Relaxed structures: Mg2AgAlS4

The Mg and Ag atoms of Mg2AgAlS4 were arranged in different patterns on the sites that they share. All patterns used one cell of 16 atoms with 6 of these sites, and the atoms and the lattice relaxed.

Mg2AgAlS4 (Fmm2), relaxed in HSE06 (VASP):
{"group": "Fmm2", "cell": {"a": 8.089, "b": 8.09, "c": 10.762}, "sites": [["Ag", "4a", 0, 0, 0], ["Al", "4a", 0, 0, 0.5], ["Mg", "8b", 0.25, 0.25, 0.25], ["S", "8c", 0, 0.2258, 0.6231], ["S", "8d", 0.2258, 0, 0.3769]]}

Mg2AgAlS4 (Fmm2), relaxed in PBEsol (VASP):
{"group": "Fmm2", "cell": {"a": 8.005, "b": 8.006, "c": 10.781}, "sites": [["Ag", "4a", 0, 0, 0.9999], ["Al", "4a", 0, 0, 0.5], ["Mg", "8b", 0.25, 0.25, 0.25], ["S", "8c", 0, 0.23, 0.6215], ["S", "8d", 0.23, 0, 0.3786]]}

Mg2AgAlS4 (Fmm2), relaxed in r2SCAN (VASP):
{"group": "Fmm2", "cell": {"a": 8.075, "b": 8.075, "c": 10.736}, "sites": [["Ag", "4a", 0, 0, 0.9999], ["Al", "4a", 0, 0, 0.5001], ["Mg", "8b", 0.25, 0.25, 0.25], ["S", "8c", 0, 0.2265, 0.6229], ["S", "8d", 0.2264, 0, 0.3771]]}

Mg2AgAlS4 (I-4), relaxed in HSE06 (VASP):
{"group": "I-4", "cell": {"a": 5.576, "c": 11.317}, "sites": [["Ag", "2d", 0, 0.5, 0.75], ["Al", "2a", 0, 0, 0], ["Mg", "2b", 0, 0, 0.5], ["Mg", "2c", 0, 0.5, 0.25], ["S", "8g", 0.2252, 0.7559, 0.1152]]}

Mg2AgAlS4 (started in I-4), relaxed in PBEsol (VASP):
{"group": "C2", "cell": {"a": 7.844, "b": 11.231, "c": 5.547, "beta": 135.0}, "sites": [["Ag", "2b", 0, 0.75, 0.5], ["Al", "2a", 0, 0.5, 0], ["Mg", "2a", 0, 0, 0], ["Mg", "2b", 0, 0.25, 0.5], ["S", "4c", 0.2293, 0.3831, 0.4704], ["S", "4c", 0.241, 0.6169, 0.0116]]}

Mg2AgAlS4 (started in I-4), relaxed in r2SCAN (VASP):
{"group": "C2", "cell": {"a": 7.874, "b": 11.291, "c": 5.568, "beta": 135.0}, "sites": [["Ag", "2b", 0, 0.75, 0.5], ["Al", "2a", 0, 0.5, 0], ["Mg", "2a", 0, 0, 0], ["Mg", "2b", 0, 0.25, 0.5], ["S", "4c", 0.2258, 0.3846, 0.9821], ["S", "4c", 0.2438, 0.6154, 0.4697]]}

Mg2AgAlS4 (Ama2), relaxed in PBEsol (VASP):
{"group": "Ama2", "cell": {"a": 7.898, "b": 7.832, "c": 11.209}, "sites": [["Ag", "4a", 0, 0, 0.0021], ["Al", "4b", 0.25, 0.239, 0.2502], ["Mg", "4a", 0, 0, 0.4976], ["Mg", "4b", 0.25, 0.253, 0.7512], ["S", "4b", 0.25, 0.0109, 0.1341], ["S", "4b", 0.25, 0.4827, 0.131], ["S", "8c", 0.0155, 0.2478, 0.3669]]}

Mg2AgAlS4 (Ama2), relaxed in r2SCAN (VASP):
{"group": "Ama2", "cell": {"a": 7.899, "b": 7.861, "c": 11.31}, "sites": [["Ag", "4a", 0, 0, 0.0012], ["Al", "4b", 0.25, 0.239, 0.2503], ["Mg", "4a", 0, 0, 0.4976], ["Mg", "4b", 0.25, 0.2523, 0.7511], ["S", "4b", 0.25, 0.0109, 0.1372], ["S", "4b", 0.25, 0.4819, 0.1312], ["S", "8c", 0.0156, 0.2452, 0.3657]]}

Mg2AgAlS4 (Aem2), relaxed in PBEsol (VASP):
{"group": "Aem2", "cell": {"a": 7.838, "b": 7.874, "c": 11.227}, "sites": [["Ag", "4b", 0.5, 0, 0.0008], ["Al", "4c", 0.2476, 0.25, 0.2495], ["Mg", "4a", 0, 0, 0.0001], ["Mg", "4c", 0.2652, 0.25, 0.7488], ["S", "4c", 0.0067, 0.25, 0.3692], ["S", "4c", 0.477, 0.25, 0.3652], ["S", "8d", 0.2428, 0.0148, 0.1332]]}

Mg2AgAlS4 (Aem2), relaxed in r2SCAN (VASP):
{"group": "Aem2", "cell": {"a": 7.875, "b": 7.869, "c": 11.329}, "sites": [["Ag", "4b", 0.5, 0, 0.0017], ["Al", "4c", 0.2469, 0.25, 0.2493], ["Mg", "4a", 0, 0, 0.0004], ["Mg", "4c", 0.2623, 0.25, 0.7491], ["S", "4c", 0.0084, 0.25, 0.3701], ["S", "4c", 0.4776, 0.25, 0.3606], ["S", "8d", 0.2392, 0.0148, 0.1344]]}

Mg2AgAlS4 (Aem2), relaxed in SOGGA11 (VASP):
{"group": "Aem2", "cell": {"a": 7.935, "b": 7.921, "c": 11.541}, "sites": [["Ag", "4b", 0.5, 0, 0.0027], ["Al", "4c", 0.2442, 0.25, 0.2503], ["Mg", "4a", 0, 0, 0.0001], ["Mg", "4c", 0.2656, 0.25, 0.7476], ["S", "4c", 0.0066, 0.25, 0.3688], ["S", "4c", 0.4743, 0.25, 0.3598], ["S", "8d", 0.2384, 0.0166, 0.1354]]}
